Relaxed structures from a DFT study of the bcc Mo(110) / 12.5 N atoms per nm² / bcc Mo(110) junction

They can include metastable forms and reference structures, such as a clean host or a free molecule. Learned potentials proposed many of the starting structures, and made any amorphous part.

The stack (Mo80N7), relaxed in r2SCAN under constraints:
87
Lattice="7.7178 0 0 2.5726 7.2764 0 0 0 34" pbc="T T F"
Mo 3.859 0 6.5
Mo 1.286 0.91 6.5
Mo 6.431 1.819 6.5
Mo 3.859 2.729 6.5
Mo 1.286 3.638 6.5
Mo 6.431 4.548 6.5
Mo 3.859 5.457 6.5
Mo 9.004 6.367 6.5
Mo 0 0 8.728
Mo 5.145 0.91 8.728
Mo 2.573 1.819 8.728
Mo 7.718 2.729 8.728
Mo 5.145 3.638 8.728
Mo 2.573 4.548 8.728
Mo 7.718 5.457 8.728
Mo 5.145 6.367 8.728
Mo 1.288 3.634 10.949
Mo 3.861 5.454 10.949
Mo 3.859 0.004 10.953
Mo 1.288 0.906 10.956
Mo 6.426 1.819 10.953
Mo 3.858 2.728 10.956
Mo 6.434 4.546 10.956
Mo 9.007 6.363 10.953
Mo 5.16 0.89 13.196
Mo 2.594 1.806 13.202
Mo 7.733 2.707 13.189
Mo 5.152 3.616 13.201
Mo 2.591 4.524 13.215
Mo 7.731 5.435 13.177
Mo 5.161 6.347 13.19
Mo 2.591 7.258 13.177
Mo 1.378 0.844 15.407
Mo 6.519 1.755 15.394
Mo 1.354 3.565 15.426
Mo 6.459 4.438 15.407
Mo 3.901 5.368 15.425
Mo 9.028 6.331 15.438
Mo 6.461 7.172 15.394
Mo 3.968 2.572 15.57
N 7.388 0.476 16.793
N 2.245 2.275 16.816
N 7.371 3.182 16.803
N 4.824 4.099 16.816
N 2.244 5.014 16.804
N 7.381 5.929 16.793
N 4.835 6.846 16.806
Mo 5.664 0.18 18.038
Mo 3.114 0.996 18.215
Mo 8.254 1.908 18.201
Mo 5.745 2.856 18.214
Mo 3.178 3.697 18.171
Mo 8.304 4.661 18.184
Mo 5.746 5.59 18.201
Mo 3.134 6.464 18.183
Mo 1.899 0.046 20.42
Mo 7.039 0.947 20.406
Mo 4.473 1.863 20.412
Mo 1.896 2.771 20.431
Mo 7.044 3.682 20.419
Mo 4.475 4.594 20.431
Mo 9.614 5.504 20.393
Mo 7.053 6.413 20.407
Mo 5.773 0.026 22.652
Mo 3.205 0.935 22.655
Mo 8.344 1.848 22.651
Mo 5.772 2.75 22.655
Mo 3.197 3.668 22.654
Mo 8.343 4.576 22.659
Mo 5.77 5.484 22.652
Mo 3.198 6.396 22.659
Mo 1.912 0.027 24.879
Mo 7.057 0.937 24.879
Mo 4.485 1.846 24.879
Mo 1.912 2.756 24.879
Mo 7.058 3.666 24.879
Mo 4.485 4.575 24.879
Mo 9.63 5.485 24.879
Mo 7.057 6.394 24.879
Mo 5.771 0.027 27.107
Mo 3.199 0.937 27.107
Mo 8.344 1.846 27.107
Mo 5.771 2.756 27.107
Mo 3.199 3.666 27.107
Mo 8.344 4.575 27.107
Mo 5.771 5.485 27.107
Mo 3.199 6.394 27.107

The stack (Mo80N7), relaxed in r2SCAN under constraints:
87
Lattice="7.7178 0 0 2.5726 7.2764 0 0 0 34" pbc="T T F"
Mo 3.859 0 6.5
Mo 1.286 0.91 6.5
Mo 6.431 1.819 6.5
Mo 3.859 2.729 6.5
Mo 1.286 3.638 6.5
Mo 6.431 4.548 6.5
Mo 3.859 5.457 6.5
Mo 9.004 6.367 6.5
Mo 0 0 8.728
Mo 5.145 0.91 8.728
Mo 2.573 1.819 8.728
Mo 7.718 2.729 8.728
Mo 5.145 3.638 8.728
Mo 2.573 4.548 8.728
Mo 7.718 5.457 8.728
Mo 5.145 6.367 8.728
Mo 3.857 2.732 10.949
Mo 6.429 4.552 10.949
Mo 3.858 0.003 10.956
Mo 1.286 0.905 10.952
Mo 6.428 1.823 10.953
Mo 9.002 3.64 10.956
Mo 3.86 5.458 10.956
Mo 9.009 6.367 10.953
Mo 7.703 0.02 13.196
Mo 5.127 0.929 13.177
Mo 2.557 1.84 13.189
Mo 7.705 2.751 13.177
Mo 5.127 3.662 13.215
Mo 2.566 4.57 13.201
Mo 7.702 5.479 13.189
Mo 5.124 6.38 13.202
Mo 3.767 0.066 15.407
Mo 1.257 1.014 15.394
Mo 6.408 1.855 15.438
Mo 3.817 2.819 15.425
Mo 8.977 3.748 15.407
Mo 6.364 4.622 15.426
Mo 8.917 6.431 15.394
Mo 3.75 5.614 15.57
N 5.475 0.433 16.793
N 2.883 1.34 16.806
N 8.054 2.257 16.793
N 5.474 3.172 16.804
N 2.894 4.087 16.815
N 8.065 5.004 16.803
N 5.473 5.911 16.816
Mo 7.198 0.729 18.038
Mo 4.584 1.722 18.183
Mo 1.971 2.595 18.201
Mo 7.131 3.525 18.184
Mo 4.54 4.489 18.171
Mo 1.973 5.33 18.214
Mo 7.181 6.277 18.201
Mo 4.603 7.189 18.215
Mo 3.246 0.864 20.42
Mo 0.664 1.773 20.407
Mo 5.821 2.681 20.393
Mo 3.243 3.592 20.431
Mo 8.392 4.504 20.419
Mo 5.822 5.415 20.431
Mo 3.245 6.323 20.412
Mo 8.397 7.239 20.406
Mo 7.09 0.884 22.652
Mo 4.52 1.79 22.659
Mo 1.948 2.702 22.652
Mo 7.093 3.61 22.659
Mo 4.521 4.518 22.654
Mo 1.946 5.436 22.655
Mo 7.092 6.338 22.651
Mo 4.513 7.251 22.655
Mo 3.233 0.883 24.879
Mo 0.661 1.792 24.879
Mo 5.806 2.702 24.879
Mo 3.233 3.611 24.879
Mo 8.379 4.521 24.879
Mo 5.806 5.43 24.879
Mo 3.233 6.34 24.879
Mo 8.379 7.249 24.879
Mo 7.092 0.883 27.107
Mo 4.52 1.792 27.107
Mo 1.947 2.702 27.107
Mo 7.092 3.611 27.107
Mo 4.52 4.521 27.107
Mo 1.947 5.43 27.107
Mo 7.092 6.34 27.107
Mo 4.52 7.249 27.107

The stack (Mo80N7), relaxed in r2SCAN under constraints:
87
Lattice="7.7178 0 0 2.5726 7.2764 0 0 0 34" pbc="T T F"
Mo 3.859 0 6.5
Mo 1.286 0.91 6.5
Mo 6.431 1.819 6.5
Mo 3.859 2.729 6.5
Mo 1.286 3.638 6.5
Mo 6.431 4.548 6.5
Mo 3.859 5.457 6.5
Mo 9.004 6.367 6.5
Mo 0 0 8.728
Mo 5.145 0.91 8.728
Mo 2.573 1.819 8.728
Mo 7.718 2.729 8.728
Mo 5.145 3.638 8.728
Mo 2.573 4.548 8.728
Mo 7.718 5.457 8.728
Mo 5.145 6.367 8.728
Mo 1.284 3.618 10.944
Mo 3.873 5.448 10.941
Mo 8.985 6.392 10.92
Mo 3.863 0.002 10.973
Mo 1.292 0.906 10.965
Mo 6.423 1.817 10.973
Mo 3.858 2.729 10.956
Mo 6.432 4.534 10.961
Mo 2.498 4.651 13.077
Mo 5.207 0.842 13.233
Mo 7.734 2.699 13.188
Mo 7.722 5.412 13.175
Mo 5.169 6.34 13.17
Mo 2.621 7.26 13.177
Mo 2.647 1.815 13.274
Mo 5.141 3.557 13.314
N 3.351 3.461 14.463
Mo 1.392 0.742 15.422
Mo 1.363 3.42 15.393
Mo 6.567 4.385 15.432
Mo 3.958 5.348 15.432
Mo 9.059 6.237 15.426
Mo 6.505 7.079 15.412
Mo 6.672 1.601 15.566
Mo 4.185 2.308 15.914
N 2.251 2.179 16.837
N 7.469 3.156 16.828
N 2.29 4.927 16.767
N 7.478 5.912 16.803
N 4.827 6.76 16.807
N 4.93 4.094 16.851
Mo 3.084 6.498 18.03
Mo 5.675 0.111 18.08
Mo 3.139 0.929 18.221
Mo 8.346 1.891 18.224
Mo 5.807 2.757 18.189
Mo 3.222 3.682 18.178
Mo 8.356 4.644 18.206
Mo 5.767 5.532 18.222
Mo 1.912 0.012 20.417
Mo 7.068 0.934 20.396
Mo 4.5 1.835 20.416
Mo 1.928 2.748 20.422
Mo 7.08 3.663 20.433
Mo 4.498 4.576 20.398
Mo 9.643 5.493 20.378
Mo 7.081 6.392 20.414
Mo 5.804 0.007 22.644
Mo 3.226 0.917 22.646
Mo 0.65 1.822 22.65
Mo 5.794 2.736 22.648
Mo 8.369 4.557 22.646
Mo 5.798 5.471 22.65
Mo 3.222 6.375 22.641
Mo 3.222 3.652 22.651
Mo 1.938 0.009 24.872
Mo 7.083 0.919 24.872
Mo 4.511 1.828 24.872
Mo 1.938 2.738 24.872
Mo 7.083 3.647 24.872
Mo 4.511 4.557 24.872
Mo 1.938 5.466 24.872
Mo 7.083 6.376 24.872
Mo 5.797 0.009 27.1
Mo 3.225 0.919 27.1
Mo 0.652 1.828 27.1
Mo 5.797 2.738 27.1
Mo 3.225 3.647 27.1
Mo 8.37 4.557 27.1
Mo 5.797 5.466 27.1
Mo 3.225 6.376 27.1

The stack (Mo80N7), relaxed in r2SCAN under constraints:
87
Lattice="7.7178 0 0 2.5726 7.2764 0 0 0 34" pbc="T T F"
Mo 3.859 0 6.5
Mo 1.286 0.91 6.5
Mo 6.431 1.819 6.5
Mo 3.859 2.729 6.5
Mo 1.286 3.638 6.5
Mo 6.431 4.548 6.5
Mo 3.859 5.457 6.5
Mo 9.004 6.367 6.5
Mo 0 0 8.728
Mo 5.145 0.91 8.728
Mo 2.573 1.819 8.728
Mo 7.718 2.729 8.728
Mo 5.145 3.638 8.728
Mo 2.573 4.548 8.728
Mo 7.718 5.457 8.728
Mo 5.145 6.367 8.728
Mo 3.86 5.455 10.946
Mo 6.432 7.274 10.945
Mo 1.29 0.905 10.955
Mo 6.432 1.822 10.952
Mo 3.859 2.726 10.959
Mo 9.001 3.638 10.952
Mo 6.431 4.548 10.954
Mo 9.006 6.366 10.959
Mo 5.159 0.892 13.193
Mo 2.587 1.793 13.177
Mo 7.738 2.7 13.183
Mo 5.157 3.624 13.183
Mo 2.585 4.528 13.192
Mo 7.728 5.442 13.184
Mo 5.164 6.341 13.206
Mo 2.592 7.254 13.177
Mo 1.314 0.87 15.436
Mo 6.427 1.706 15.388
Mo 3.926 2.654 15.433
Mo 1.392 3.604 15.388
Mo 3.947 5.382 15.435
Mo 9.053 6.279 15.432
Mo 6.469 7.167 15.435
Mo 6.547 4.386 15.481
N 7.384 0.533 16.847
N 4.822 1.375 16.847
N 2.18 2.313 16.847
N 4.837 4.085 16.847
N 2.24 5.007 16.847
N 7.399 5.897 16.847
N 4.811 6.838 16.847
Mo 6.546 4.385 18.213
Mo 1.313 0.87 18.257
Mo 6.427 1.706 18.305
Mo 3.926 2.654 18.261
Mo 1.392 3.604 18.305
Mo 3.947 5.382 18.258
Mo 9.052 6.279 18.261
Mo 6.469 7.167 18.258
Mo 5.159 0.892 20.5
Mo 2.587 1.793 20.516
Mo 7.738 2.699 20.511
Mo 5.157 3.623 20.51
Mo 2.585 4.528 20.501
Mo 7.728 5.442 20.51
Mo 5.164 6.341 20.488
Mo 2.592 7.254 20.516
Mo 1.29 0.905 22.738
Mo 6.432 1.821 22.742
Mo 3.859 2.725 22.735
Mo 9.001 3.637 22.741
Mo 6.431 4.547 22.74
Mo 3.86 5.455 22.748
Mo 9.006 6.365 22.735
Mo 6.432 7.274 22.748
Mo 0 0 24.966
Mo 5.145 0.909 24.966
Mo 2.573 1.819 24.966
Mo 7.718 2.728 24.966
Mo 5.145 3.638 24.966
Mo 2.573 4.547 24.966
Mo 7.718 5.457 24.966
Mo 5.145 6.366 24.966
Mo 3.859 0 27.194
Mo 1.286 0.909 27.194
Mo 6.432 1.819 27.194
Mo 3.859 2.728 27.194
Mo 1.286 3.638 27.194
Mo 6.432 4.547 27.194
Mo 3.859 5.457 27.194
Mo 9.004 6.367 27.194

The stack (Mo80N7), relaxed in r2SCAN under constraints:
87
Lattice="7.7178 0 0 2.5726 7.2764 0 0 0 34" pbc="T T F"
Mo 3.859 0 6.5
Mo 1.286 0.91 6.5
Mo 6.431 1.819 6.5
Mo 3.859 2.729 6.5
Mo 1.286 3.638 6.5
Mo 6.431 4.548 6.5
Mo 3.859 5.457 6.5
Mo 9.004 6.367 6.5
Mo 0 0 8.728
Mo 5.145 0.91 8.728
Mo 2.573 1.819 8.728
Mo 7.718 2.729 8.728
Mo 5.145 3.638 8.728
Mo 2.573 4.548 8.728
Mo 7.718 5.457 8.728
Mo 5.145 6.367 8.728
Mo 1.29 0.908 10.95
Mo 6.439 1.82 10.951
Mo 3.86 2.732 10.956
Mo 1.29 3.64 10.954
Mo 6.428 4.547 10.953
Mo 3.865 5.457 10.955
Mo 9.006 6.365 10.953
Mo 6.435 7.274 10.951
Mo 5.148 0.896 13.173
Mo 2.58 1.8 13.177
Mo 7.733 2.709 13.185
Mo 5.159 3.62 13.198
Mo 2.591 4.545 13.187
Mo 7.723 5.441 13.188
Mo 5.152 6.342 13.215
Mo 2.592 7.25 13.205
Mo 6.426 1.795 15.392
Mo 3.883 2.678 15.385
Mo 1.379 3.627 15.378
Mo 6.55 4.446 15.449
Mo 9.037 6.296 15.398
Mo 6.454 7.178 15.391
Mo 1.28 0.908 15.455
Mo 4.015 5.353 15.55
N 4.699 1.345 16.735
N 7.348 0.535 16.794
N 2.177 2.35 16.805
N 2.319 5.116 16.798
N 7.338 5.903 16.758
N 4.821 6.846 16.84
Mo 8.086 2.169 17.917
Mo 5.335 2.82 17.982
Mo 5.72 0.223 18.201
Mo 3.007 1.048 18.203
Mo 3.077 3.779 18.201
Mo 8.517 4.929 18.207
Mo 5.771 5.561 18.166
Mo 3.216 6.614 18.205
N 6.942 3.806 18.448
Mo 1.871 0.119 20.44
Mo 7.024 1.024 20.424
Mo 4.442 1.946 20.432
Mo 1.866 2.837 20.436
Mo 7.017 3.733 20.434
Mo 4.41 4.674 20.449
Mo 7.019 6.523 20.444
Mo 9.59 5.593 20.473
Mo 5.737 0.119 22.678
Mo 3.166 1.03 22.675
Mo 8.315 1.938 22.672
Mo 5.733 2.838 22.678
Mo 3.169 3.756 22.667
Mo 8.31 4.667 22.683
Mo 5.74 5.57 22.662
Mo 3.168 6.491 22.692
Mo 1.877 0.117 24.899
Mo 7.023 1.026 24.899
Mo 4.45 1.936 24.899
Mo 1.877 2.845 24.899
Mo 7.023 3.755 24.899
Mo 4.45 4.665 24.899
Mo 9.595 5.574 24.899
Mo 7.023 6.484 24.899
Mo 5.736 0.117 27.127
Mo 3.164 1.026 27.127
Mo 8.309 1.936 27.127
Mo 5.736 2.845 27.127
Mo 3.164 3.755 27.127
Mo 8.309 4.665 27.127
Mo 5.736 5.574 27.127
Mo 3.164 6.484 27.127

The stack (Mo80N7), relaxed in r2SCAN under constraints:
87
Lattice="7.7178 0 0 2.5726 7.2764 0 0 0 34" pbc="T T F"
Mo 3.859 0 6.5
Mo 1.286 0.91 6.5
Mo 6.431 1.819 6.5
Mo 3.859 2.729 6.5
Mo 1.286 3.638 6.5
Mo 6.431 4.548 6.5
Mo 3.859 5.457 6.5
Mo 9.004 6.367 6.5
Mo 0 0 8.728
Mo 5.145 0.91 8.728
Mo 2.573 1.819 8.728
Mo 7.718 2.729 8.728
Mo 5.145 3.638 8.728
Mo 2.573 4.548 8.728
Mo 7.718 5.457 8.728
Mo 5.145 6.367 8.728
Mo 3.857 0.004 10.948
Mo 1.279 0.912 10.962
Mo 6.431 1.822 10.953
Mo 3.855 2.725 10.954
Mo 1.29 3.63 10.95
Mo 6.423 4.549 10.954
Mo 3.858 5.457 10.95
Mo 8.998 6.371 10.951
Mo 7.717 5.469 13.149
Mo 7.712 0.026 13.198
Mo 5.125 0.934 13.212
Mo 2.563 1.814 13.205
Mo 7.703 2.734 13.19
Mo 5.127 3.647 13.197
Mo 2.574 4.558 13.176
Mo 5.129 6.392 13.2
Mo 8.994 3.657 15.336
Mo 3.847 0.043 15.383
Mo 6.31 1.884 15.449
Mo 6.424 4.537 15.358
Mo 3.911 5.473 15.393
Mo 9.031 6.401 15.377
Mo 3.685 2.788 15.533
Mo 1.142 1.013 15.573
N 5.538 0.4 16.737
N 8.224 4.995 16.704
N 2.841 1.197 16.807
N 5.556 5.787 16.777
N 2.943 6.725 16.823
Mo 7.621 3.438 17.846
Mo 4.969 4.021 17.765
Mo 2.207 5.144 18.062
Mo 7.125 0.699 18.164
Mo 4.388 1.409 18.173
Mo 2.095 2.48 18.222
Mo 7.253 6.089 18.165
Mo 4.567 7.011 18.195
N 6.046 2.448 18.438
N 4.07 5.161 19.157
Mo 0.763 1.724 20.441
Mo 5.899 2.584 20.421
Mo 3.33 3.551 20.353
Mo 8.423 4.437 20.401
Mo 5.81 5.318 20.374
Mo 8.391 7.095 20.432
Mo 3.274 0.776 20.476
Mo 3.178 6.387 20.517
Mo 7.099 0.837 22.69
Mo 4.55 1.72 22.663
Mo 1.98 2.633 22.654
Mo 7.127 3.546 22.657
Mo 4.539 4.45 22.673
Mo 1.973 5.342 22.667
Mo 7.121 6.255 22.667
Mo 4.551 7.173 22.684
Mo 3.261 0.812 24.893
Mo 0.688 1.721 24.893
Mo 5.834 2.631 24.893
Mo 3.261 3.54 24.893
Mo 8.406 4.45 24.893
Mo 5.834 5.359 24.893
Mo 3.261 6.269 24.893
Mo 8.406 7.179 24.893
Mo 7.12 0.812 27.121
Mo 4.547 1.721 27.121
Mo 1.975 2.631 27.121
Mo 7.12 3.54 27.121
Mo 4.547 4.45 27.121
Mo 1.975 5.359 27.121
Mo 7.12 6.269 27.121
Mo 4.547 7.179 27.121

The stack (Mo80N7), relaxed in r2SCAN under constraints:
87
Lattice="7.7178 0 0 2.5726 7.2764 0 0 0 34" pbc="T T F"
Mo 3.859 0 6.5
Mo 1.286 0.91 6.5
Mo 6.431 1.819 6.5
Mo 3.859 2.729 6.5
Mo 1.286 3.638 6.5
Mo 6.431 4.548 6.5
Mo 3.859 5.457 6.5
Mo 9.004 6.367 6.5
Mo 0 0 8.728
Mo 5.145 0.91 8.728
Mo 2.573 1.819 8.728
Mo 7.718 2.729 8.728
Mo 5.145 3.638 8.728
Mo 2.573 4.548 8.728
Mo 7.718 5.457 8.728
Mo 5.145 6.367 8.728
Mo 1.289 0.921 10.94
Mo 3.885 5.422 10.904
Mo 8.991 6.369 10.943
Mo 3.865 0.012 10.976
Mo 6.427 1.827 10.963
Mo 3.857 2.735 10.972
Mo 8.992 3.638 10.977
Mo 6.423 4.552 10.974
Mo 2.682 7.126 13.01
Mo 2.569 1.836 13.213
Mo 5.128 3.665 13.247
Mo 2.545 4.541 13.2
Mo 7.705 5.469 13.215
Mo 5.157 6.391 13.2
Mo 5.159 0.958 13.26
Mo 7.668 2.729 13.255
N 7.035 0.963 14.424
Mo 3.762 2.741 15.437
Mo 1.338 3.756 15.428
Mo 6.455 4.647 15.434
Mo 6.298 7.264 15.425
Mo 1.153 0.986 15.487
Mo 8.981 6.52 15.489
Mo 3.86 5.454 15.567
Mo 6.272 2.048 15.854
N 2.071 2.438 16.843
N 2.123 5.199 16.813
N 7.306 6.143 16.842
N 4.681 7.008 16.813
N 4.616 1.6 16.952
N 7.249 3.462 16.951
Mo 3.007 6.669 18.08
Mo 5.584 0.316 18.239
Mo 8.142 2.125 18.238
Mo 5.545 3.086 18.242
Mo 2.994 1.249 18.279
Mo 2.957 3.942 18.26
Mo 8.126 4.878 18.275
Mo 5.597 5.811 18.26
Mo 6.88 1.191 20.438
Mo 4.292 4.85 20.437
Mo 1.728 0.274 20.467
Mo 4.305 2.094 20.486
Mo 1.735 3.007 20.465
Mo 6.888 3.921 20.486
Mo 9.463 5.743 20.468
Mo 6.883 6.646 20.464
Mo 5.61 0.27 22.705
Mo 3.028 1.178 22.697
Mo 8.176 2.084 22.705
Mo 5.603 3 22.703
Mo 3.035 3.905 22.703
Mo 8.179 4.819 22.697
Mo 5.606 5.723 22.703
Mo 3.033 6.635 22.699
Mo 1.746 0.269 24.927
Mo 6.891 1.179 24.927
Mo 4.318 2.088 24.927
Mo 1.746 2.998 24.927
Mo 6.891 3.907 24.927
Mo 4.318 4.817 24.927
Mo 9.463 5.726 24.927
Mo 6.891 6.636 24.927
Mo 5.605 0.269 27.155
Mo 3.032 1.179 27.155
Mo 8.177 2.088 27.155
Mo 5.605 2.998 27.155
Mo 3.032 3.907 27.155
Mo 8.177 4.817 27.155
Mo 5.605 5.726 27.155
Mo 3.032 6.636 27.155

The stack (Mo79N7), relaxed in r2SCAN under constraints:
86
Lattice="7.7178 0 0 2.5726 7.2764 0 0 0 34" pbc="T T F"
Mo 3.859 0 6.5
Mo 1.286 0.91 6.5
Mo 6.431 1.819 6.5
Mo 3.859 2.729 6.5
Mo 1.286 3.638 6.5
Mo 6.431 4.548 6.5
Mo 3.859 5.457 6.5
Mo 9.004 6.367 6.5
Mo 0 0 8.728
Mo 5.145 0.91 8.728
Mo 2.573 1.819 8.728
Mo 7.718 2.729 8.728
Mo 5.145 3.638 8.728
Mo 2.573 4.548 8.728
Mo 7.718 5.457 8.728
Mo 5.145 6.367 8.728
Mo 3.852 0.005 10.949
Mo 6.429 4.546 10.948
Mo 3.852 5.457 10.948
Mo 1.285 0.914 10.955
Mo 6.431 1.822 10.956
Mo 3.852 2.724 10.961
Mo 1.288 3.627 10.957
Mo 9.004 6.368 10.959
Mo 7.72 0.023 13.183
Mo 5.132 0.938 13.212
Mo 2.549 1.841 13.244
Mo 7.715 2.725 13.194
Mo 5.117 3.627 13.167
Mo 2.562 4.537 13.208
Mo 7.729 5.459 13.151
Mo 5.135 6.389 13.166
Mo 6.443 4.495 15.261
Mo 9.089 6.357 15.348
Mo 6.319 1.875 15.444
Mo 3.906 5.441 15.353
Mo 6.443 7.272 15.372
Mo 1.175 1.055 15.552
Mo 3.678 2.788 15.564
Mo 8.889 3.738 15.568
N 5.545 0.295 16.699
N 5.643 5.772 16.677
N 3.046 6.74 16.737
N 2.896 1.21 16.813
Mo 5.255 3.978 17.677
Mo 7.466 5.767 17.745
Mo 2.495 5.103 17.876
N 8.492 4.093 18.029
Mo 7.23 0.73 18.075
Mo 4.497 1.387 18.113
Mo 1.859 2.435 18.098
Mo 4.701 6.975 18.134
N 6.286 2.433 18.192
N 4.226 5.086 19.02
Mo 5.994 2.497 20.235
Mo 3.432 3.467 20.204
Mo 8.495 4.346 20.163
Mo 5.936 5.24 20.249
Mo 3.359 0.727 20.33
Mo 8.471 7.014 20.26
Mo 0.819 1.615 20.354
Mo 3.278 6.28 20.397
Mo 7.183 0.748 22.542
Mo 4.652 1.641 22.508
Mo 2.075 2.559 22.503
Mo 7.22 3.459 22.496
Mo 4.638 4.356 22.504
Mo 2.053 5.259 22.512
Mo 7.211 6.172 22.504
Mo 4.641 7.082 22.546
Mo 3.353 0.73 24.738
Mo 0.78 1.639 24.738
Mo 5.925 2.549 24.738
Mo 3.353 3.458 24.738
Mo 8.498 4.368 24.738
Mo 5.925 5.278 24.738
Mo 3.353 6.187 24.738
Mo 8.498 7.097 24.738
Mo 7.212 0.73 26.966
Mo 4.639 1.639 26.966
Mo 2.066 2.549 26.966
Mo 7.212 3.458 26.966
Mo 4.639 4.368 26.966
Mo 2.066 5.278 26.966
Mo 7.212 6.187 26.966
Mo 4.639 7.097 26.966

The stack (Mo79N7), relaxed in r2SCAN under constraints:
86
Lattice="7.7178 0 0 2.5726 7.2764 0 0 0 34" pbc="T T F"
Mo 3.859 0 6.5
Mo 1.286 0.91 6.5
Mo 6.431 1.819 6.5
Mo 3.859 2.729 6.5
Mo 1.286 3.638 6.5
Mo 6.431 4.548 6.5
Mo 3.859 5.457 6.5
Mo 9.004 6.367 6.5
Mo 0 0 8.728
Mo 5.145 0.91 8.728
Mo 2.573 1.819 8.728
Mo 7.718 2.729 8.728
Mo 5.145 3.638 8.728
Mo 2.573 4.548 8.728
Mo 7.718 5.457 8.728
Mo 5.145 6.367 8.728
Mo 1.276 0.909 10.945
Mo 6.43 1.821 10.945
Mo 3.855 2.725 10.934
Mo 3.857 5.45 10.942
Mo 8.991 3.643 10.964
Mo 6.436 4.546 10.972
Mo 8.991 6.361 10.957
Mo 6.438 7.265 10.962
Mo 2.583 1.828 13.126
Mo 0.01 0.026 13.151
Mo 5.163 0.942 13.172
Mo 7.715 2.749 13.23
Mo 5.143 3.648 13.178
Mo 2.546 4.541 13.179
Mo 5.125 6.373 13.178
Mo 7.733 5.44 13.26
Mo 1.352 1.025 15.342
Mo 6.502 7.238 15.331
Mo 3.727 2.669 15.382
Mo 3.739 5.361 15.396
Mo 6.038 4.452 15.508
N 7.681 5.563 15.459
Mo 9.277 6.718 15.486
Mo 6.39 1.95 15.551
Mo 8.81 3.864 15.698
N 3.014 1.175 16.701
N 3.249 6.853 16.683
N 8.094 2.163 16.816
N 2.796 3.93 16.761
Mo 7.863 5.845 17.669
Mo 4.99 6.787 17.813
Mo 4.655 1.386 17.969
Mo 4.344 4.034 17.964
Mo 7.289 0.572 18.093
Mo 1.994 2.376 18.14
Mo 7.029 3.319 18.106
N 6.037 5.119 18.192
N 9.403 5.94 18.908
Mo 8.56 4.337 20.186
Mo 5.904 5.204 20.217
Mo 3.31 6.039 20.15
Mo 3.297 0.634 20.273
Mo 0.758 1.561 20.271
Mo 5.886 2.435 20.303
Mo 3.355 3.319 20.276
Mo 8.397 7.087 20.331
Mo 7.181 0.642 22.495
Mo 4.595 1.572 22.523
Mo 2.029 2.476 22.492
Mo 7.188 3.385 22.473
Mo 4.608 4.301 22.484
Mo 2.035 5.202 22.471
Mo 7.176 6.1 22.491
Mo 4.6 7.009 22.476
Mo 3.318 0.658 24.712
Mo 0.745 1.567 24.712
Mo 5.89 2.477 24.712
Mo 3.318 3.386 24.712
Mo 8.463 4.296 24.712
Mo 5.89 5.205 24.712
Mo 3.318 6.115 24.712
Mo 8.463 7.024 24.712
Mo 7.176 0.658 26.94
Mo 4.604 1.567 26.94
Mo 2.031 2.477 26.94
Mo 7.176 3.386 26.94
Mo 4.604 4.296 26.94
Mo 2.031 5.205 26.94
Mo 7.176 6.115 26.94
Mo 4.604 7.024 26.94

The stack (Mo79N7), relaxed in r2SCAN under constraints:
86
Lattice="7.7178 0 0 2.5726 7.2764 0 0 0 34" pbc="T T F"
Mo 3.859 0 6.5
Mo 1.286 0.91 6.5
Mo 6.431 1.819 6.5
Mo 3.859 2.729 6.5
Mo 1.286 3.638 6.5
Mo 6.431 4.548 6.5
Mo 3.859 5.457 6.5
Mo 9.004 6.367 6.5
Mo 0 0 8.728
Mo 5.145 0.91 8.728
Mo 2.573 1.819 8.728
Mo 7.718 2.729 8.728
Mo 5.145 3.638 8.728
Mo 2.573 4.548 8.728
Mo 7.718 5.457 8.728
Mo 5.145 6.367 8.728
Mo 6.438 1.813 10.939
Mo 3.852 2.728 10.945
Mo 8.995 6.359 10.946
Mo 1.281 0.911 10.959
Mo 1.287 3.633 10.955
Mo 6.425 4.532 10.962
Mo 3.863 5.466 10.95
Mo 6.425 7.275 10.957
Mo 5.184 0.923 13.148
Mo 2.59 1.823 13.241
Mo 7.72 2.721 13.21
Mo 5.152 3.626 13.164
Mo 2.577 4.544 13.16
Mo 7.726 5.447 13.194
Mo 5.144 6.339 13.175
Mo 2.589 7.263 13.181
N 2.725 1.831 15.241
Mo 3.928 0.234 15.428
Mo 6.473 1.835 15.389
Mo 6.439 4.581 15.395
Mo 3.838 5.246 15.381
Mo 8.988 6.264 15.372
Mo 1.166 0.548 15.529
Mo 1.496 3.326 15.626
N 7.431 3.238 16.723
N 2.224 4.965 16.717
N 7.348 6.026 16.699
N 7.299 0.461 16.807
N 4.818 1.494 16.821
N 4.891 4.289 16.821
Mo 3.11 1.269 18.04
Mo 5.677 5.809 18.012
Mo 5.639 0.181 18.14
Mo 8.261 1.948 18.137
Mo 5.67 2.942 18.101
Mo 8.284 4.696 18.09
Mo 3.2 3.891 18.183
Mo 3.106 6.558 18.185
Mo 1.861 0.179 20.337
Mo 4.425 1.979 20.343
Mo 6.996 3.82 20.335
Mo 6.989 6.54 20.338
Mo 6.999 1.08 20.375
Mo 1.852 2.906 20.356
Mo 4.446 4.716 20.358
Mo 9.573 5.625 20.369
Mo 5.724 0.158 22.59
Mo 3.153 1.064 22.59
Mo 8.302 1.976 22.586
Mo 5.724 2.887 22.589
Mo 3.156 3.789 22.587
Mo 8.296 4.704 22.591
Mo 5.73 5.619 22.587
Mo 3.159 6.52 22.588
Mo 1.868 0.154 24.814
Mo 7.013 1.063 24.814
Mo 4.441 1.973 24.814
Mo 1.868 2.882 24.814
Mo 7.013 3.792 24.814
Mo 4.441 4.701 24.814
Mo 9.586 5.611 24.814
Mo 7.013 6.521 24.814
Mo 5.727 0.154 27.042
Mo 3.154 1.063 27.042
Mo 8.299 1.973 27.042
Mo 5.727 2.882 27.042
Mo 3.154 3.792 27.042
Mo 8.299 4.701 27.042
Mo 5.727 5.611 27.042
Mo 3.154 6.521 27.042
